Relaxed point defects in RbLa4Sb3S2 (R3m)

Each is one defect in a periodic cell, named by the atoms that it adds and removes. Nearby atoms may have rearranged, and its site needn't be the most stable one. Unless it was free, the lattice is the bulk crystal's, which may come from another functional.

One S vacancy (La28Rb7S13Sb21, charge +2), loosely relaxed in r2SCAN+rVV10:
69
Lattice="-8.9741 -7.7718 0 2.2435 -11.6578 0 0 -2.5906 19.1576" pbc="T T T"
Rb -6.719 -11.67 0.116
Rb -2.238 -11.641 0.117
Rb -4.502 -7.784 0.116
Rb -2.244 -3.884 0.118
Rb -4.335 -15.455 0.152
Rb -0.155 -7.681 0.154
Rb 0.003 -0.181 0.156
S -6.731 -16.843 2.22
S -4.475 -12.953 2.333
S 0 -12.967 2.332
S -6.73 -9.084 2.336
S -2.25 -9.067 2.331
S -4.479 -5.182 2.327
S -0.003 -5.176 2.33
La -6.731 -14.254 3.715
La -4.484 -10.361 3.74
La 0.006 -10.359 3.716
La -6.736 -6.473 3.714
La -2.25 -6.473 3.746
La -2.235 -14.248 3.751
La -0.001 -2.597 3.752
Sb -6.73 -19.423 5.691
Sb -4.499 -15.548 5.693
Sb -6.729 -11.669 5.701
Sb -2.235 -11.656 5.706
Sb -4.492 -7.765 5.694
Sb -0.001 -7.772 5.688
Sb -2.241 -3.894 5.713
La -6.746 -16.838 7.612
La -4.484 -12.954 7.615
La 0.005 -12.958 7.618
La -6.724 -9.062 7.613
La -2.245 -9.067 7.617
La -4.493 -5.181 7.616
La 0.007 -5.184 7.622
Sb -4.508 -18.117 9.563
Sb -6.731 -14.252 9.58
Sb -2.242 -14.256 9.575
Sb -4.487 -10.362 9.574
Sb -0.009 -10.388 9.566
Sb -2.244 -6.479 9.579
Sb 0.023 -2.583 9.562
La -6.732 -19.43 11.512
La -4.496 -15.52 11.493
La -6.714 -11.66 11.488
La -2.26 -11.683 11.491
La -4.517 -7.755 11.454
La 0.008 -7.815 11.453
La -2.215 -3.861 11.453
Sb -2.176 -16.795 13.408
Sb -2.312 -9.042 13.412
Sb 0.006 -5.26 13.408
Sb -6.73 -16.887 13.506
Sb -4.493 -12.954 13.464
Sb 0.039 -12.937 13.5
Sb -6.762 -9.047 13.499
La -4.26 -18 15.286
La -0.22 -10.238 15.295
La 0.009 -2.847 15.288
La -6.694 -14.31 15.434
La -2.213 -14.188 15.432
La -4.557 -10.371 15.438
La -2.244 -6.474 15.447
S -4.452 -15.569 16.832
S 0.036 -15.53 16.828
S -6.773 -11.677 16.836
S -2.234 -11.615 16.834
S -0.012 -7.806 16.829
S -4.515 -7.748 16.828

One Sb vacancy (La28Rb7S14Sb20, charge +3), relaxed in r2SCAN+rVV10:
69
Lattice="-8.9741 -7.7718 0 2.2435 -11.6578 0 0 -2.5906 19.1576" pbc="T T T"
Rb -4.509 -15.531 0.132
Rb -6.729 -11.686 0.134
Rb -2.243 -11.673 0.101
Rb 2.233 -11.655 0.104
Rb -4.484 -7.775 0.122
Rb 0.017 -7.755 0.137
Rb -2.231 -3.883 0.099
S -6.73 -16.839 2.321
S -4.49 -12.955 2.326
S 0.001 -12.962 2.32
S -6.732 -9.075 2.323
S -2.241 -9.077 2.327
S -4.486 -5.177 2.317
S -0.001 -5.182 2.324
La -6.736 -14.247 3.727
La -2.245 -14.249 3.714
La -4.487 -10.358 3.712
La 0.003 -10.368 3.717
La -6.728 -6.475 3.713
La -2.248 -6.477 3.712
La 0.001 -2.585 3.713
Sb -6.724 -19.431 5.692
Sb -4.493 -15.54 5.69
Sb -6.735 -11.657 5.701
Sb -2.247 -11.66 5.701
Sb -4.487 -7.774 5.699
Sb -0.007 -7.779 5.689
Sb -2.243 -3.886 5.704
La -6.731 -16.84 7.593
La -4.492 -12.945 7.589
La 0.003 -12.938 7.578
La -6.721 -9.071 7.594
La -2.247 -9.075 7.596
La -4.497 -5.177 7.573
La 0.005 -5.195 7.576
Sb -4.506 -18.124 9.596
Sb -6.727 -14.27 9.588
Sb -2.217 -14.243 9.555
Sb -4.486 -10.364 9.559
Sb 0.018 -10.351 9.588
Sb -2.262 -6.463 9.558
Sb -0.012 -2.613 9.556
La -6.744 -19.545 11.374
La -4.379 -15.477 11.369
La -0.093 -7.702 11.369
La -6.708 -11.675 11.487
La -2.24 -11.626 11.49
La -4.506 -7.787 11.491
La -2.246 -3.889 11.512
Sb -2.309 -16.852 13.432
Sb -4.522 -13.004 13.436
Sb 0.017 -12.897 13.432
Sb -2.169 -9.072 13.438
Sb -6.763 -9.006 13.437
Sb 0.042 -5.228 13.429
La -2.273 -14.31 15.412
La -4.486 -10.361 15.387
La -2.183 -6.467 15.41
La -0.044 -2.543 15.415
La -4.335 -18.23 15.55
La -6.727 -14.066 15.548
La -0.158 -10.455 15.554
S 0.067 -7.807 16.75
S -6.736 -19.355 16.753
S -4.555 -15.586 16.752
S -0.004 -15.543 16.792
S -2.284 -11.68 16.844
S -6.731 -11.613 16.841
S -4.449 -7.793 16.84

One Sb vacancy (La28Rb7S14Sb20, charge +1), loosely relaxed in r2SCAN+rVV10:
69
Lattice="-8.9741 -7.7718 0 2.2435 -11.6578 0 0 -2.5906 19.1576" pbc="T T T"
Rb -4.496 -15.542 0.063
Rb -6.717 -11.653 0.061
Rb -2.241 -11.674 0.06
Rb 2.241 -11.661 0.069
Rb -4.482 -7.797 0.064
Rb 0.009 -7.764 0.06
Rb -2.256 -3.886 0.064
S -4.479 -12.951 2.318
S 0.03 -12.936 2.35
S -6.759 -9.051 2.341
S -2.209 -9.085 2.336
S -4.508 -5.208 2.338
S -0.002 -5.146 2.325
S -6.731 -16.882 2.374
La -6.714 -14.255 3.733
La -2.235 -14.238 3.734
La -4.503 -10.372 3.738
La -0.042 -10.346 3.699
La -6.68 -6.464 3.692
La 0.005 -2.642 3.688
La -2.244 -6.485 3.75
Sb -4.511 -15.567 5.68
Sb -2.224 -11.677 5.692
Sb -6.756 -11.629 5.691
Sb -4.498 -7.767 5.689
Sb 0.025 -7.794 5.683
Sb -2.216 -3.866 5.695
La -4.49 -12.96 7.622
La -2.234 -9.083 7.63
La -4.497 -5.195 7.631
La 0 -5.194 7.635
La -6.732 -16.826 7.652
La -0.014 -12.971 7.669
La -6.716 -9.077 7.659
Sb -4.499 -18.139 9.544
Sb -6.725 -14.274 9.538
Sb -2.241 -14.231 9.533
Sb -4.506 -10.36 9.527
Sb 0.007 -2.584 9.538
Sb 0.022 -10.374 9.552
Sb -2.25 -6.488 9.557
La -6.723 -19.43 11.518
La -4.487 -15.546 11.505
La -6.732 -11.672 11.512
La -2.251 -11.656 11.503
La -4.494 -7.775 11.504
La 0.007 -7.771 11.504
La -2.248 -3.889 11.51
Sb -6.726 -16.835 13.43
Sb -2.246 -16.84 13.42
Sb -4.484 -12.953 13.421
Sb -0.004 -12.95 13.421
Sb -6.727 -9.083 13.428
Sb -2.243 -9.069 13.421
Sb -0.003 -5.181 13.419
La -4.489 -18.146 15.415
La -6.734 -14.245 15.422
La -2.239 -14.246 15.418
La -4.487 -10.361 15.422
La 0 -10.366 15.415
La -2.246 -6.479 15.42
La -0.002 -2.588 15.416
S -6.733 -19.43 16.834
S -4.488 -15.547 16.82
S -0.002 -15.546 16.824
S -6.734 -11.656 16.827
S -2.244 -11.658 16.831
S -4.486 -7.769 16.831
S -0.004 -7.771 16.825

One Sb vacancy (La28Rb7S14Sb20, charge +2, atomic moments summing to 0.2 μB), loosely relaxed in r2SCAN+rVV10:
69
Lattice="-8.9741 -7.7718 0 2.2435 -11.6578 0 0 -2.5906 19.1576" pbc="T T T"
Rb -4.499 -15.533 0.043
Rb -6.713 -11.653 0.046
Rb -2.246 -11.679 0.049
Rb -4.484 -7.796 0.038
Rb 0.01 -7.767 0.038
Rb -2.253 -3.884 0.04
Rb -6.729 -19.434 0.055
S -4.484 -12.956 2.33
S -2.224 -9.078 2.329
S -4.497 -5.195 2.323
S 0.001 -5.168 2.325
S -6.73 -16.894 2.374
S 0.046 -12.932 2.367
S -6.768 -9.047 2.367
La -6.704 -14.276 3.724
La -2.229 -14.218 3.725
La -4.512 -10.374 3.728
La -0.072 -10.322 3.665
La -2.244 -6.481 3.738
La -6.651 -6.432 3.659
La 0.002 -2.683 3.66
Sb -4.506 -15.582 5.684
Sb -2.205 -11.662 5.691
Sb -6.754 -11.63 5.684
Sb -4.53 -7.768 5.685
Sb 0.019 -7.812 5.685
Sb -2.21 -3.855 5.688
La -4.488 -12.96 7.629
La -2.232 -9.068 7.645
La -4.487 -5.197 7.636
La -0.004 -5.18 7.645
La -6.726 -16.803 7.691
La -0.04 -12.974 7.698
La -6.703 -9.1 7.691
Sb -4.495 -18.14 9.536
Sb -6.722 -14.266 9.546
Sb -2.239 -14.243 9.544
Sb -4.501 -10.367 9.542
Sb 0.013 -10.369 9.539
Sb 0.001 -2.581 9.538
Sb -2.245 -6.48 9.559
La -6.732 -19.433 11.528
La -4.488 -15.552 11.538
La -6.733 -11.665 11.536
La -2.239 -11.665 11.532
La -4.488 -7.774 11.529
La -0.001 -7.776 11.528
La -2.247 -3.892 11.534
Sb -6.732 -16.841 13.426
Sb -2.243 -16.842 13.419
Sb -4.485 -12.952 13.418
Sb 0.002 -12.956 13.425
Sb -6.731 -9.07 13.427
Sb -2.243 -9.071 13.419
Sb -0.001 -5.181 13.42
La -4.489 -18.136 15.415
La -6.732 -14.254 15.418
La -2.242 -14.25 15.414
La -4.489 -10.362 15.416
La -0.003 -10.369 15.414
La -2.246 -6.48 15.417
La -0.001 -2.591 15.421
S -6.732 -19.426 16.823
S -4.487 -15.54 16.819
S -0.005 -15.545 16.819
S -6.729 -11.66 16.819
S -2.247 -11.661 16.822
S -4.488 -7.768 16.82
S -0.004 -7.771 16.819

One La vacancy (La27Rb7S14Sb21, charge -3), relaxed in r2SCAN+rVV10:
69
Lattice="-8.9741 -7.7718 0 2.2435 -11.6578 0 0 -2.5906 19.1576" pbc="T T T"
Rb -4.511 -15.557 0.107
Rb -2.27 -11.665 0.128
Rb -8.959 -7.807 0.12
Rb -4.467 -7.787 0.109
Rb 0.008 -7.753 0.124
Rb -2.257 -3.873 0.104
S -6.735 -16.845 2.375
S -4.445 -12.991 2.417
S 0.005 -12.957 2.376
S -2.24 -9.078 2.378
S -6.726 -9.026 2.418
S -4.489 -5.19 2.375
S -0.043 -5.207 2.416
La -6.733 -14.225 3.731
La -4.509 -10.382 3.731
La 0.021 -2.606 3.733
La -2.241 -14.251 3.777
La 0.002 -10.365 3.771
La -6.734 -6.484 3.779
La -2.24 -6.478 3.777
Sb -6.742 -19.439 5.729
Sb -4.494 -15.541 5.732
Sb -6.73 -11.66 5.726
Sb -2.246 -11.654 5.731
Sb -4.489 -7.786 5.731
Sb 0.009 -7.776 5.731
Sb -2.228 -3.886 5.738
La -6.727 -16.843 7.677
La -4.488 -12.961 7.682
La 0.002 -12.956 7.69
La -6.738 -9.071 7.684
La -2.239 -9.072 7.681
La -4.485 -5.183 7.675
La 0.014 -5.183 7.685
Sb -4.483 -18.125 9.583
Sb -6.727 -14.252 9.589
Sb -2.248 -14.254 9.582
Sb -4.492 -10.37 9.574
Sb 0.005 -10.35 9.584
Sb -2.233 -6.478 9.575
Sb 0.008 -2.596 9.587
La -4.481 -7.776 11.533
La -6.731 -19.426 11.554
La -4.506 -15.531 11.605
La -6.72 -11.689 11.606
La -2.239 -11.663 11.557
La 0.02 -7.757 11.602
La -2.234 -3.892 11.564
Sb -2.248 -16.856 13.414
Sb 0.008 -12.951 13.436
Sb -6.707 -9.061 13.418
Sb -2.25 -9.052 13.417
Sb -6.74 -16.872 13.451
Sb -4.443 -12.936 13.451
Sb -0.016 -5.148 13.453
La -2.233 -14.287 15.443
La -0.034 -10.35 15.444
La 0.036 -2.555 15.445
La -4.471 -18.122 15.452
La -4.492 -10.354 15.454
La -2.235 -6.49 15.45
Rb -6.724 -14.243 16.085
S -4.481 -7.765 16.82
S -6.776 -19.359 16.861
S 0.083 -15.529 16.858
S -2.269 -11.732 16.861
S -3.988 -15.828 17.004
S -6.722 -11.083 17
S -0.493 -8.055 17.002

One interstitial S atom (La28Rb7S15Sb21, charge -2), loosely relaxed in r2SCAN+rVV10:
71
Lattice="-8.9741 -7.7718 0 2.2435 -11.6578 0 0 -2.5906 19.1576" pbc="T T T"
Rb -6.836 -11.622 0.026
Rb -4.473 -7.889 0.025
Rb 0.002 -7.776 0.04
Rb -8.886 -7.709 0.023
Rb -4.443 -15.523 0.067
Rb -2.242 -11.708 0.067
Rb -2.293 -3.877 0.068
S -6.728 -16.834 2.315
S -4.496 -12.953 2.311
S 0.01 -12.958 2.312
S -6.729 -9.073 2.321
S -2.23 -9.077 2.316
S -4.487 -5.199 2.315
S -0.009 -5.194 2.314
La -2.247 -14.252 3.71
La -6.735 -14.245 3.705
La -4.485 -10.366 3.705
La 0.01 -10.369 3.709
La -6.73 -6.48 3.709
La -2.246 -6.484 3.711
La -0.002 -2.593 3.704
Sb -6.733 -19.436 5.667
Sb -4.495 -15.551 5.665
Sb -6.732 -11.658 5.66
Sb -2.242 -11.656 5.664
Sb -4.483 -7.776 5.666
Sb 0.002 -7.775 5.668
Sb -2.244 -3.886 5.665
La -6.737 -16.853 7.63
La -4.494 -12.958 7.616
La -0.005 -12.954 7.63
La -6.727 -9.073 7.616
La -2.238 -9.071 7.63
La -4.487 -5.184 7.616
La 0.005 -5.176 7.618
Sb -4.485 -18.151 9.52
Sb -6.74 -14.249 9.529
Sb -2.262 -14.241 9.518
Sb -4.485 -10.371 9.527
Sb -0.001 -10.364 9.546
Sb -2.225 -6.465 9.52
Sb 0.006 -2.582 9.53
La -6.725 -19.432 11.535
La -4.502 -15.578 11.493
La -6.731 -11.662 11.531
La -2.253 -11.668 11.534
La -4.444 -7.767 11.49
La -0.001 -7.771 11.535
La -2.271 -3.855 11.492
Sb -2.245 -16.834 13.329
Sb -6.721 -16.854 13.419
Sb -4.483 -13.046 13.369
Sb -0.017 -12.949 13.42
Sb -2.236 -9.053 13.421
Sb -6.64 -9.009 13.368
Sb -0.087 -5.137 13.362
La -6.878 -14.206 15.328
La -4.449 -10.51 15.331
La -8.86 -10.254 15.327
La 0.001 -10.359 15.406
La -4.333 -18.029 15.568
La -2.235 -14.43 15.565
La -2.409 -6.392 15.569
S -6.694 -19.339 16.831
S -4.87 -15.304 16.821
S 0.4 -15.329 16.817
S -6.73 -11.659 16.781
S -2.184 -11.731 16.833
S -4.516 -8.226 16.834
S -0.097 -7.776 16.834
S -2.239 -16.837 17.089

One interstitial Sb atom (La28Rb7S14Sb22, charge +1), relaxed in r2SCAN+rVV10:
71
Lattice="-8.9741 -7.7718 0 2.2435 -11.6578 0 0 -2.5906 19.1576" pbc="T T T"
Rb -2.223 -11.658 0.089
Rb -6.736 -11.648 0.09
Rb -4.492 -7.813 0.102
Rb -0.03 -7.766 0.115
Rb -2.227 -3.889 0.109
Rb -0.008 -0.046 0.113
Rb -4.481 -15.542 0.38
S -6.736 -16.849 2.322
S 0 -12.958 2.302
S -4.484 -12.935 2.319
S -6.727 -9.064 2.303
S -2.24 -9.067 2.298
S -4.473 -5.188 2.323
S 0.009 -5.176 2.298
La -6.74 -14.241 3.705
La -2.23 -14.238 3.711
La -0.002 -10.364 3.692
La -4.479 -10.348 3.69
La -6.729 -6.485 3.709
La -2.231 -6.472 3.686
La 0.005 -2.586 3.685
Sb -6.736 -19.431 5.647
Sb -4.493 -15.537 5.644
Sb -6.722 -11.651 5.644
Sb -4.468 -7.762 5.647
Sb -0.009 -7.767 5.647
Sb -2.235 -3.872 5.648
Sb -2.241 -11.646 5.654
La -6.706 -9.06 7.542
La 0.01 -5.169 7.547
La -6.748 -16.845 7.556
La -4.481 -12.954 7.561
La 0.003 -12.941 7.568
La -2.244 -9.062 7.569
La -4.485 -5.161 7.55
Sb -4.493 -18.124 9.406
Sb -6.742 -14.247 9.482
Sb -2.232 -14.217 9.499
Sb -4.479 -10.378 9.503
Sb -0.027 -10.351 9.523
Sb -2.239 -6.434 9.476
Sb 0.053 -2.574 9.469
La -4.476 -15.52 11.346
La -4.429 -7.781 11.342
La -6.757 -19.416 11.37
La -6.716 -11.71 11.399
La -0.066 -7.724 11.403
La -2.16 -3.8 11.372
La -2.25 -11.651 11.482
Sb -4.435 -18.054 13.244
Sb -7.013 -16.772 13.428
Sb -1.906 -16.779 13.369
Sb -4.493 -12.985 13.404
Sb 0.002 -12.94 13.415
Sb -2.281 -9.057 13.424
Sb 0.02 -5.135 13.404
Sb -6.758 -9.227 13.461
La -6.75 -14.208 15.417
La -2.246 -14.245 15.403
La -4.46 -10.402 15.434
La -0.076 -10.387 15.449
La -2.177 -6.524 15.459
La -0.078 -2.629 15.451
La -4.553 -18.209 16.165
S -0.034 -15.583 16.836
S -6.75 -11.653 16.822
S -2.27 -11.705 16.84
S -4.494 -15.489 16.934
S 0.026 -7.793 16.853
S -6.882 -19.526 17.025
S -4.409 -7.849 16.982

One interstitial Sb atom (La28Rb7S14Sb22, charge +3), loosely relaxed in r2SCAN+rVV10:
71
Lattice="-8.9741 -7.7718 0 2.2435 -11.6578 0 0 -2.5906 19.1576" pbc="T T T"
Rb -2.23 -11.659 0.137
Rb 2.237 -11.675 0.131
Rb -6.737 -11.644 0.124
Rb -4.493 -7.792 0.14
Rb -0.01 -7.763 0.142
Rb -2.226 -3.885 0.132
Rb -4.494 -15.534 0.346
S -6.734 -16.844 2.321
S -0.001 -12.959 2.305
S -4.493 -12.941 2.32
S -6.732 -9.065 2.308
S -2.243 -9.071 2.307
S -4.486 -5.184 2.32
S 0.007 -5.177 2.304
La -6.743 -14.24 3.705
La -2.239 -14.237 3.703
La -0.001 -10.364 3.684
La -4.487 -10.349 3.685
La -6.734 -6.485 3.706
La -2.239 -6.473 3.679
La 0.002 -2.586 3.681
Sb -4.495 -15.54 5.645
Sb -0.014 -7.773 5.649
Sb -2.241 -3.875 5.648
Sb -6.743 -19.436 5.651
Sb -6.725 -11.652 5.654
Sb -2.247 -11.651 5.66
Sb -4.476 -7.765 5.652
La -6.746 -16.849 7.523
La -4.485 -12.961 7.532
La -0.001 -12.943 7.535
La -6.722 -9.057 7.524
La -2.248 -9.064 7.536
La -4.488 -5.164 7.523
La 0.002 -5.175 7.51
Sb -4.484 -18.13 9.387
Sb -6.755 -14.241 9.486
Sb -2.224 -14.224 9.506
Sb -4.492 -10.393 9.502
Sb -0.035 -10.35 9.51
Sb -2.227 -6.453 9.488
Sb 0.007 -2.607 9.483
La -6.814 -19.457 11.303
La -4.49 -15.47 11.294
La -4.403 -7.825 11.305
La -6.73 -11.694 11.376
La -0.045 -7.748 11.378
La -2.211 -3.849 11.373
La -2.244 -11.661 11.471
Sb -4.489 -18.114 13.06
Sb -0.006 -12.994 13.43
Sb -4.523 -12.926 13.416
Sb -2.195 -9.061 13.434
Sb -0.02 -5.178 13.413
Sb -6.881 -16.766 13.5
Sb -2.1 -16.796 13.504
Sb -6.718 -9.171 13.524
La -6.72 -14.154 15.484
La -2.269 -14.207 15.481
La -4.408 -10.392 15.495
La -0.036 -10.421 15.502
La -2.146 -6.554 15.505
La -0.104 -2.646 15.494
La -4.475 -18.167 16.068
S -0.054 -15.575 16.825
S -6.731 -11.605 16.807
S 0.06 -7.799 16.833
S -6.791 -19.483 16.948
S -4.497 -15.486 16.929
S -2.24 -11.677 16.877
S -4.401 -7.824 16.946

One interstitial Sb atom (La28Rb7S14Sb22, charge -1), loosely relaxed in r2SCAN+rVV10:
71
Lattice="-8.9741 -7.7718 0 2.2435 -11.6578 0 0 -2.5906 19.1576" pbc="T T T"
Rb -6.75 -11.635 0.047
Rb -8.914 -7.814 0.048
Rb -4.47 -7.816 0.045
Rb 0.027 -7.701 0.051
Rb -2.244 -3.947 0.1
Rb -4.592 -15.729 0.179
Rb -1.929 -11.235 0.268
S -6.767 -16.858 2.342
S -4.506 -12.926 2.304
S 0.043 -12.937 2.338
S -6.721 -9.062 2.315
S -4.493 -5.209 2.325
S 0.01 -5.177 2.316
S -2.233 -8.968 2.41
La -6.722 -14.234 3.717
La -2.252 -14.234 3.665
La -4.488 -10.358 3.723
La -6.728 -6.481 3.733
La 0.005 -2.584 3.715
La 0.007 -10.358 3.768
La -2.243 -6.434 3.753
Sb -6.723 -19.434 5.688
Sb -4.485 -15.541 5.664
Sb -6.733 -11.657 5.675
Sb -2.255 -11.665 5.669
Sb -4.487 -7.771 5.684
Sb 0.005 -7.762 5.689
Sb -2.25 -3.858 5.675
La -6.732 -16.844 7.621
La -4.491 -12.961 7.612
La -0.009 -12.946 7.619
La -6.718 -9.08 7.617
La -2.24 -9.078 7.624
La -4.485 -5.18 7.605
La -0.004 -5.178 7.618
Sb -4.475 -18.148 9.516
Sb -6.737 -14.256 9.522
Sb -2.254 -14.251 9.519
Sb -4.486 -10.378 9.531
Sb 0.003 -10.374 9.535
Sb -2.24 -6.485 9.526
Sb -0.009 -2.583 9.522
La -6.705 -19.435 11.483
La -4.496 -15.576 11.467
La -6.753 -11.673 11.476
La -2.246 -11.678 11.491
La -4.473 -7.789 11.485
La 0.004 -7.794 11.491
La -2.264 -3.888 11.47
Sb -2.255 -16.844 13.324
Sb -4.536 -12.999 13.335
Sb -6.714 -16.876 13.394
Sb 0.048 -12.944 13.379
Sb -6.698 -9.088 13.377
Sb -2.227 -9.095 13.384
Sb -0.064 -5.188 13.365
La -6.84 -14.248 15.31
La -2.249 -14.189 15.29
La -4.482 -10.457 15.329
La -4.394 -18.164 15.434
La 0.028 -10.362 15.392
La -2.338 -6.5 15.414
La 0.032 -2.593 15.359
S -6.715 -19.455 16.814
S -4.877 -15.592 16.783
S -6.717 -11.7 16.786
S -2.195 -11.671 16.79
S -4.387 -8.107 16.801
S -0.053 -7.803 16.795
S -1.933 -4.005 16.839
Sb -2.528 -16.34 17.419

One interstitial Sb atom (La28Rb7S14Sb22, charge +2, atomic moments summing to 0.5 μB), relaxed in r2SCAN+rVV10:
71
Lattice="-8.9741 -7.7718 0 2.2435 -11.6578 0 0 -2.5906 19.1576" pbc="T T T"
Rb -2.224 -11.655 0.111
Rb -6.739 -11.644 0.108
Rb -4.494 -7.802 0.117
Rb -0.02 -7.762 0.124
Rb -2.221 -3.884 0.117
Rb -0.007 -0.029 0.118
Rb -4.49 -15.538 0.361
S -6.739 -16.849 2.321
S -0.001 -12.958 2.303
S -4.488 -12.937 2.318
S -6.731 -9.066 2.305
S -2.243 -9.07 2.301
S -4.477 -5.187 2.319
S 0.007 -5.178 2.3
La -6.741 -14.242 3.7
La -2.237 -14.238 3.704
La -0.004 -10.365 3.688
La -4.485 -10.349 3.687
La -6.731 -6.483 3.702
La -2.236 -6.473 3.682
La 0.002 -2.588 3.682
Sb -4.494 -15.539 5.648
Sb -0.014 -7.77 5.649
Sb -2.241 -3.876 5.649
Sb -6.737 -19.435 5.65
Sb -6.725 -11.657 5.651
Sb -2.246 -11.653 5.658
Sb -4.476 -7.765 5.651
La -6.748 -16.847 7.542
La -6.714 -9.066 7.536
La -4.488 -5.165 7.542
La 0.001 -5.173 7.531
La -4.483 -12.957 7.553
La 0 -12.945 7.552
La -2.249 -9.066 7.554
Sb -4.492 -18.134 9.404
Sb -6.751 -14.249 9.483
Sb -2.225 -14.224 9.509
Sb -4.486 -10.388 9.509
Sb -0.033 -10.354 9.519
Sb -2.237 -6.444 9.488
Sb 0.028 -2.593 9.478
La -6.786 -19.443 11.338
La -4.485 -15.5 11.316
La -4.425 -7.803 11.329
La -6.723 -11.715 11.387
La -0.063 -7.734 11.389
La -2.18 -3.826 11.383
La -2.247 -11.658 11.481
Sb -4.473 -18.097 13.159
Sb -6.947 -16.754 13.447
Sb -2.013 -16.772 13.435
Sb -4.502 -12.962 13.409
Sb -0.001 -12.96 13.427
Sb -2.236 -9.059 13.428
Sb 0.002 -5.159 13.413
Sb -6.741 -9.225 13.472
La -2.253 -14.218 15.448
La -6.729 -14.182 15.45
La -4.44 -10.398 15.459
La -0.049 -10.396 15.476
La -2.163 -6.535 15.478
La -0.085 -2.636 15.47
La -4.494 -18.172 16.125
S -0.038 -15.575 16.83
S -6.74 -11.63 16.815
S 0.042 -7.787 16.842
S -4.491 -15.468 16.936
S -2.253 -11.678 16.855
S -6.828 -19.494 16.976
S -4.391 -7.837 16.961

One interstitial Rb atom (La28Rb8S14Sb21, charge +1), relaxed in r2SCAN+rVV10:
71
Lattice="-8.9741 -7.7718 0 2.2435 -11.6578 0 0 -2.5906 19.1576" pbc="T T T"
Rb -4.975 -15.834 0.089
Rb -6.625 -11.651 0.076
Rb -2.263 -11.092 0.083
Rb 0 -7.776 0.09
Rb -4.549 -7.687 0.069
Rb -1.745 -4.163 0.09
Rb -0.046 -0.099 0.075
S -4.442 -12.982 2.232
S -0.039 -12.992 2.231
S -4.488 -5.141 2.231
S -6.728 -9.072 2.305
S -6.798 -16.903 2.374
S -2.255 -8.986 2.372
S 0.085 -5.221 2.376
La -2.245 -14.255 3.724
La -4.495 -10.367 3.732
La -6.723 -6.485 3.735
La 0.004 -2.583 3.733
La -6.696 -14.269 3.76
La -0.035 -10.39 3.756
La -2.247 -6.445 3.758
Sb -6.734 -19.434 5.683
Sb -4.476 -15.559 5.693
Sb -6.727 -11.66 5.682
Sb -2.263 -11.669 5.696
Sb -4.489 -7.774 5.682
Sb 0 -7.775 5.687
Sb -2.238 -3.871 5.69
La -6.732 -16.845 7.628
La -4.494 -12.965 7.635
La -0.002 -12.951 7.633
La -6.73 -9.069 7.627
La -2.243 -9.066 7.631
La -4.48 -5.183 7.63
La 0.003 -5.181 7.631
Sb -4.486 -18.132 9.556
Sb -6.735 -14.255 9.56
Sb -2.242 -14.252 9.558
Sb -4.487 -10.367 9.556
Sb 0 -10.361 9.556
Sb -2.242 -6.475 9.56
Sb 0.002 -2.589 9.555
La -6.733 -19.43 11.492
La -4.483 -15.539 11.499
La -6.732 -11.66 11.493
La -2.239 -11.66 11.492
La -4.489 -7.774 11.494
La 0 -7.778 11.494
La -2.24 -3.882 11.497
Sb -6.722 -16.831 13.418
Sb -2.241 -16.842 13.429
Sb 0.006 -12.959 13.423
Sb -4.483 -12.942 13.426
Sb -6.737 -9.07 13.428
Sb -2.251 -9.066 13.418
Sb 0.005 -5.189 13.428
La -4.509 -18.143 15.368
La -6.711 -14.241 15.394
La -2.241 -14.233 15.363
La -4.5 -10.355 15.394
La 0 -10.361 15.365
La -2.231 -6.492 15.371
La -0.002 -2.609 15.395
S -6.78 -19.46 16.793
S -6.731 -11.655 16.826
S -2.248 -11.599 16.789
S 0.052 -7.791 16.791
S -4.448 -15.556 16.857
S -0.038 -15.564 16.855
S -4.498 -7.728 16.854
Rb -2.242 -16.84 18.884

One interstitial La atom (La29Rb7S14Sb21, charge +3), loosely relaxed in r2SCAN+rVV10:
71
Lattice="-8.9741 -7.7718 0 2.2435 -11.6578 0 0 -2.5906 19.1576" pbc="T T T"
Rb -4.54 -14.852 0.124
Rb 1.667 -12.041 0.128
Rb -2.239 -11.664 0.109
Rb -6.796 -11.539 0.094
Rb -3.879 -8.094 0.13
Rb 0.132 -7.785 0.1
Rb -2.319 -4.006 0.098
S -6.541 -16.972 2.059
S -6.716 -8.846 2.056
S -4.693 -5.291 2.054
S 0.003 -5.187 2.312
S -0.103 -13.053 2.42
S -4.507 -12.82 2.419
S -2.109 -9.121 2.416
La -6.733 -14.227 3.74
La -2.219 -6.489 3.736
La -0.017 -2.609 3.74
La -2.308 -14.273 3.769
La 0.05 -10.412 3.768
La -4.47 -10.298 3.77
La -6.73 -6.482 3.776
Sb -6.722 -19.468 5.721
Sb -4.521 -15.538 5.722
Sb -2.245 -11.661 5.695
Sb -6.73 -11.648 5.675
Sb 0.012 -7.778 5.673
Sb -4.46 -7.743 5.715
Sb -2.256 -3.9 5.677
La -0.012 -12.966 7.648
La -6.709 -9.071 7.647
La 0.003 -5.181 7.635
La -6.742 -16.852 7.651
La -4.49 -12.938 7.653
La -2.232 -9.072 7.652
La -4.492 -5.172 7.652
Sb -4.489 -18.134 9.581
Sb -6.733 -14.249 9.583
Sb -2.25 -14.247 9.597
Sb -4.479 -10.359 9.589
Sb 0 -10.373 9.593
Sb -2.239 -6.473 9.583
Sb 0.003 -2.591 9.572
La -6.716 -19.432 11.516
La -4.489 -15.549 11.502
La -6.734 -11.652 11.512
La -2.247 -11.663 11.51
La -4.492 -7.766 11.513
La 0.002 -7.77 11.495
La -2.242 -3.878 11.501
Sb -2.236 -16.863 13.469
Sb -6.732 -16.847 13.495
Sb -4.517 -12.945 13.465
Sb 0.025 -12.929 13.468
Sb -6.725 -9.066 13.476
Sb -2.25 -9.066 13.486
Sb 0.008 -5.175 13.484
La -4.468 -18.12 15.407
La -6.739 -14.304 15.4
La -2.239 -14.244 15.385
La -4.482 -10.381 15.412
La -0.052 -10.324 15.408
La -2.184 -6.447 15.392
La -0.018 -2.579 15.406
S -0.051 -15.592 16.786
S -4.506 -15.466 16.785
S -2.174 -11.673 16.794
S -0.006 -7.767 16.846
S -6.456 -19.583 17.169
S -6.736 -11.338 17.167
S -4.76 -7.932 17.167
La -6.73 -9.064 18.858
